Relaxed structures from a DFT study of As in place of N at the 180° domain wall on (21-30) in wurtzite GaN

They can include metastable forms and reference structures, such as a clean host or a free molecule. Learned potentials proposed many of the starting structures, and made any amorphous part.

The defect with the wall at one place (AsGa108N107), relaxed in r2SCAN+rVV10:
216
Lattice="10.3488 0 0 0 8.4054 0 -0.0001 2.9988 28.1843" pbc="T T T"
N 2.781 0.249 0.392
N 7.955 0.25 0.394
Ga 4.755 0.264 0.4
Ga 9.929 0.266 0.4
N 0.193 2.034 0.741
Ga 2.169 2.017 0.745
N 5.366 2.034 0.743
Ga 7.341 2.017 0.745
N 2.776 5.662 1.44
N 7.95 5.662 1.44
Ga 9.929 5.667 1.45
Ga 4.754 5.666 1.451
Ga 2.146 7.447 1.744
Ga 7.319 7.446 1.744
N 0.209 7.454 1.752
N 5.382 7.454 1.756
Ga 4.731 2.654 2.445
Ga 9.905 2.655 2.442
N 2.791 2.657 2.451
N 7.965 2.657 2.451
N 0.204 4.445 2.794
N 5.378 4.445 2.798
Ga 2.146 4.452 2.788
Ga 7.32 4.451 2.788
N 2.786 8.058 3.48
Ga 4.731 8.06 3.487
N 7.959 8.058 3.479
Ga 9.905 8.061 3.478
Ga 2.146 1.448 3.83
Ga 7.319 1.448 3.829
N 0.199 1.451 3.823
N 5.373 1.451 3.83
N 2.785 5.052 4.524
Ga 4.731 5.051 4.527
N 7.96 5.052 4.522
Ga 9.906 5.052 4.521
N 0.2 6.853 4.846
Ga 2.148 6.854 4.859
N 5.372 6.852 4.861
Ga 7.321 6.853 4.857
Ga 9.908 2.051 5.549
Ga 4.733 2.05 5.56
N 2.786 2.051 5.559
N 7.959 2.051 5.557
N 0.199 3.847 5.895
N 5.372 3.849 5.905
Ga 7.32 3.85 5.901
Ga 2.147 3.85 5.904
N 2.786 7.456 6.59
Ga 4.733 7.454 6.592
N 7.959 7.456 6.587
Ga 9.907 7.459 6.569
N 0.198 0.85 6.928
Ga 2.147 0.85 6.941
N 5.372 0.847 6.943
Ga 7.319 0.848 6.938
N 2.785 4.449 7.637
Ga 4.733 4.448 7.635
N 7.959 4.449 7.632
Ga 9.908 4.447 7.622
N 0.204 6.247 7.926
N 5.37 6.25 7.972
Ga 2.15 6.251 7.97
Ga 7.316 6.25 7.963
Ga 4.733 1.447 8.675
N 7.958 1.448 8.67
N 2.786 1.452 8.673
Ga 9.907 1.457 8.654
N 5.372 3.248 9.02
Ga 7.321 3.248 9.015
N 0.196 3.253 9.01
Ga 2.143 3.251 9.023
Ga 9.909 6.857 9.632
N 2.785 6.851 9.701
Ga 4.729 6.85 9.702
N 7.961 6.85 9.69
N 0.202 8.64 10.012
Ga 7.316 8.644 10.048
N 5.369 8.647 10.06
Ga 2.15 8.65 10.053
Ga 4.723 3.846 10.75
N 7.967 3.847 10.749
Ga 9.916 3.862 10.747
N 2.775 3.851 10.76
N 0.203 5.68 11.01
N 5.376 5.641 11.073
Ga 7.307 5.642 11.063
Ga 2.158 5.661 11.104
Ga 9.913 9.251 11.726
N 2.782 9.246 11.791
Ga 4.725 9.246 11.793
N 7.963 9.242 11.779
N 0.204 2.61 12.083
N 5.374 2.64 12.117
Ga 7.304 2.632 12.105
Ga 2.156 2.645 12.151
Ga 9.814 6.405 12.638
N 2.888 6.276 12.797
Ga 4.819 6.266 12.817
N 7.889 6.268 12.799
N 0.198 8.114 13.149
Ga 2.153 8.035 13.178
N 5.373 8.077 13.201
Ga 7.304 8.069 13.183
Ga 9.814 2.963 13.839
N 2.889 3.191 13.874
Ga 4.816 3.207 13.885
N 7.893 3.176 13.87
Ga 2.489 5.046 14.237
N 5.411 5.038 14.232
Ga 7.376 5.03 14.242
As 0.233 5.034 14.261
N 2.772 8.627 14.933
Ga 4.709 8.642 14.948
N 7.979 8.608 14.93
Ga 9.919 8.573 14.954
Ga 2.168 2.028 15.237
N 0.188 1.939 15.281
N 5.361 2.009 15.275
Ga 7.324 1.982 15.261
N 7.855 5.64 16.03
N 2.906 5.693 15.991
Ga 4.86 5.676 15.991
Ga 9.817 5.755 16.244
Ga 2.172 7.418 16.318
Ga 7.32 7.445 16.318
N 5.37 7.478 16.323
N 0.189 7.483 16.405
Ga 5.431 2.633 17.112
N 7.404 2.597 17.102
Ga 0.244 2.663 17.099
N 2.225 2.658 17.083
Ga 2.876 4.419 17.447
N 4.859 4.41 17.469
Ga 7.951 4.365 17.503
N 9.925 4.391 17.575
N 7.414 8.048 18.165
Ga 0.287 8.101 18.22
N 2.257 8.064 18.16
Ga 5.429 8.062 18.174
N 4.801 9.849 18.483
Ga 8.05 9.828 18.477
Ga 2.863 9.857 18.455
N 9.986 9.874 18.498
Ga 0.285 5.04 19.219
N 2.229 5.05 19.161
Ga 5.452 5.044 19.185
N 7.386 5.045 19.206
Ga 2.87 6.849 19.51
N 4.811 6.838 19.521
Ga 8.046 6.841 19.516
N 9.991 6.845 19.534
Ga 0.282 10.468 20.228
N 2.228 10.456 20.201
Ga 5.456 10.454 20.214
N 7.403 10.45 20.209
Ga 2.867 3.846 20.555
N 4.811 3.843 20.564
Ga 8.044 3.84 20.575
N 9.99 3.848 20.599
N 2.229 7.448 21.247
Ga 5.458 7.448 21.252
N 7.405 7.447 21.25
Ga 0.282 7.45 21.265
N 4.816 9.247 21.59
Ga 8.041 9.248 21.592
Ga 2.867 9.251 21.584
N 9.991 9.251 21.598
Ga 0.283 4.45 22.313
Ga 5.454 4.446 22.291
N 7.4 4.448 22.297
N 2.23 4.451 22.285
N 4.816 6.247 22.631
Ga 8.041 6.248 22.634
N 9.989 6.249 22.642
Ga 2.869 6.25 22.63
Ga 5.453 9.85 23.324
Ga 0.279 9.852 23.33
N 2.229 9.852 23.319
N 7.403 9.851 23.325
Ga 2.871 3.246 23.662
N 4.816 3.245 23.669
Ga 8.044 3.244 23.67
N 9.99 3.244 23.682
N 2.229 6.849 24.36
N 7.402 6.848 24.363
Ga 0.282 6.854 24.366
Ga 5.456 6.851 24.359
Ga 2.87 8.646 24.698
N 4.816 8.648 24.706
Ga 8.045 8.645 24.701
N 9.991 8.649 24.71
Ga 0.282 3.848 25.409
Ga 5.455 3.848 25.402
N 2.224 3.855 25.391
N 7.396 3.854 25.396
Ga 2.871 5.646 25.744
N 4.811 5.643 25.738
Ga 8.044 5.645 25.747
N 9.985 5.643 25.742
Ga 0.282 9.259 26.445
N 2.22 9.251 26.43
Ga 5.456 9.258 26.443
N 7.393 9.25 26.432
Ga 2.848 11.039 26.737
N 4.826 11.042 26.749
Ga 8.021 11.038 26.74
N 10 11.042 26.752
Ga 0.26 6.285 27.446
N 2.235 6.267 27.447
Ga 5.433 6.284 27.445
N 7.408 6.266 27.448
Ga 2.846 8.036 27.788
Ga 8.02 8.035 27.789
N 4.821 8.051 27.795
N 9.995 8.051 27.795

The defect with the wall at one place (AsGa108N107), relaxed in r2SCAN+rVV10:
216
Lattice="10.3488 0 0 0 8.4054 0 -0.0001 2.9988 28.1843" pbc="T T T"
N 2.783 0.25 0.393
N 7.955 0.25 0.392
Ga 4.757 0.266 0.401
Ga 9.93 0.266 0.4
N 0.194 2.034 0.741
Ga 2.17 2.017 0.745
N 5.367 2.035 0.742
Ga 7.343 2.017 0.743
N 2.776 5.662 1.441
N 7.95 5.663 1.439
Ga 9.929 5.667 1.45
Ga 4.755 5.667 1.452
Ga 2.147 7.447 1.744
Ga 7.319 7.447 1.743
N 0.209 7.455 1.752
N 5.382 7.455 1.757
Ga 4.731 2.655 2.445
N 7.964 2.657 2.45
Ga 9.905 2.656 2.441
N 2.791 2.657 2.452
N 0.204 4.445 2.794
N 5.378 4.446 2.798
Ga 2.146 4.452 2.789
Ga 7.32 4.452 2.787
N 2.785 8.058 3.481
Ga 4.73 8.06 3.487
N 7.958 8.058 3.478
Ga 9.904 8.061 3.478
Ga 2.145 1.448 3.83
Ga 7.318 1.448 3.828
N 0.198 1.451 3.822
N 5.371 1.452 3.83
N 2.784 5.051 4.524
Ga 4.729 5.051 4.527
N 7.958 5.052 4.521
Ga 9.905 5.052 4.521
N 0.198 6.853 4.846
Ga 2.147 6.854 4.86
N 5.37 6.852 4.862
Ga 7.319 6.853 4.856
Ga 9.905 2.051 5.548
Ga 4.731 2.05 5.56
N 2.784 2.051 5.559
N 7.957 2.051 5.556
N 0.197 3.846 5.895
Ga 2.144 3.85 5.905
N 5.37 3.849 5.905
Ga 7.317 3.85 5.901
N 2.783 7.455 6.592
Ga 4.73 7.454 6.592
N 7.956 7.456 6.586
Ga 9.904 7.459 6.568
N 0.195 0.85 6.928
Ga 2.144 0.849 6.941
N 5.369 0.847 6.943
Ga 7.316 0.848 6.937
N 2.782 4.447 7.638
Ga 4.729 4.447 7.636
N 7.955 4.449 7.632
Ga 9.904 4.446 7.622
N 0.2 6.246 7.925
Ga 2.146 6.249 7.972
N 5.366 6.249 7.973
Ga 7.312 6.25 7.962
Ga 4.729 1.447 8.674
N 7.954 1.448 8.669
N 2.781 1.451 8.674
Ga 9.903 1.456 8.653
Ga 2.138 3.25 9.025
N 5.367 3.247 9.021
Ga 7.317 3.248 9.016
N 0.191 3.252 9.011
Ga 9.904 6.856 9.63
N 2.781 6.849 9.705
Ga 4.724 6.849 9.703
N 7.956 6.85 9.689
N 0.197 8.639 10.011
Ga 7.311 8.644 10.046
Ga 2.145 8.649 10.053
N 5.364 8.646 10.058
N 7.962 3.848 10.75
Ga 9.911 3.861 10.749
N 2.769 3.848 10.763
Ga 4.717 3.846 10.751
N 0.198 5.68 11.007
N 5.369 5.641 11.076
Ga 7.3 5.643 11.062
Ga 2.153 5.658 11.108
Ga 9.907 9.25 11.724
N 2.776 9.241 11.791
Ga 4.718 9.245 11.79
N 7.958 9.243 11.775
N 0.2 2.607 12.084
N 5.369 2.637 12.118
Ga 7.3 2.632 12.109
Ga 2.153 2.641 12.157
Ga 9.808 6.403 12.635
N 2.88 6.269 12.808
Ga 4.813 6.263 12.824
N 7.88 6.272 12.798
N 0.192 8.115 13.149
Ga 2.147 8.033 13.179
N 5.368 8.079 13.199
Ga 7.3 8.077 13.182
Ga 9.81 2.965 13.836
N 2.88 3.176 13.882
Ga 4.812 3.207 13.882
N 7.882 3.17 13.874
Ga 2.474 5.032 14.239
N 5.397 5.041 14.245
Ga 7.37 5.03 14.233
As 0.211 5.045 14.27
N 2.766 8.622 14.932
Ga 4.707 8.636 14.942
N 7.968 8.622 14.926
Ga 9.912 8.562 14.953
N 0.199 1.938 15.304
Ga 2.144 2.026 15.277
N 5.374 2.014 15.304
Ga 7.303 2 15.308
N 2.884 5.649 16.038
N 7.882 5.642 16.036
Ga 4.806 5.654 16.027
Ga 9.791 5.717 16.294
Ga 2.164 7.412 16.31
Ga 7.311 7.45 16.299
N 5.354 7.462 16.313
N 0.176 7.465 16.399
N 7.964 2.639 16.996
N 2.758 2.653 16.996
Ga 4.735 2.668 16.999
Ga 9.94 2.661 16.997
Ga 2.167 4.434 17.357
N 5.363 4.42 17.384
Ga 7.316 4.388 17.376
N 0.185 4.416 17.469
N 7.411 8.048 18.146
N 2.254 8.047 18.154
Ga 0.287 8.1 18.207
Ga 5.432 8.072 18.158
Ga 2.845 9.822 18.499
N 4.82 9.841 18.498
Ga 8.032 9.813 18.502
N 10.001 9.856 18.522
N 7.42 5.048 19.201
N 2.263 5.057 19.206
Ga 5.437 5.058 19.218
Ga 0.291 5.052 19.278
Ga 2.884 6.843 19.51
Ga 8.05 6.837 19.501
N 9.993 6.849 19.532
N 4.82 6.851 19.517
Ga 0.288 10.466 20.223
N 2.23 10.459 20.213
Ga 5.463 10.455 20.202
N 7.404 10.456 20.209
Ga 2.881 3.845 20.557
N 4.821 3.839 20.566
Ga 8.048 3.846 20.557
N 9.988 3.84 20.604
N 2.236 7.453 21.246
N 7.413 7.45 21.241
Ga 0.289 7.458 21.264
Ga 5.467 7.456 21.25
Ga 8.049 9.249 21.592
Ga 2.875 9.25 21.593
N 4.823 9.253 21.59
N 9.996 9.254 21.601
Ga 0.29 4.449 22.318
N 2.236 4.449 22.29
Ga 5.464 4.448 22.294
N 7.408 4.449 22.29
N 4.823 6.249 22.626
Ga 8.047 6.249 22.627
N 9.996 6.25 22.638
Ga 2.874 6.251 22.628
Ga 0.285 9.853 23.332
N 2.234 9.854 23.324
Ga 5.459 9.852 23.324
N 7.408 9.853 23.322
Ga 2.876 3.248 23.666
N 4.821 3.247 23.669
Ga 8.049 3.247 23.666
N 9.994 3.245 23.683
N 2.234 6.849 24.359
N 7.407 6.849 24.357
Ga 0.286 6.854 24.364
Ga 5.46 6.853 24.356
Ga 2.875 8.646 24.7
N 4.821 8.649 24.705
Ga 8.049 8.646 24.699
N 9.995 8.649 24.711
Ga 0.286 3.849 25.411
Ga 5.46 3.849 25.403
N 2.227 3.856 25.394
N 7.401 3.856 25.393
Ga 2.874 5.647 25.744
N 4.815 5.645 25.736
Ga 8.048 5.647 25.743
N 9.989 5.644 25.74
Ga 0.285 9.26 26.446
N 2.223 9.251 26.431
Ga 5.459 9.26 26.442
N 7.396 9.251 26.43
Ga 2.851 11.039 26.739
N 4.829 11.043 26.749
Ga 8.024 11.039 26.738
N 10.003 11.042 26.752
Ga 0.262 6.285 27.445
N 2.237 6.267 27.447
Ga 5.435 6.285 27.444
N 7.41 6.267 27.445
Ga 2.849 8.036 27.789
Ga 8.022 8.036 27.787
N 4.823 8.053 27.795
N 9.997 8.052 27.796
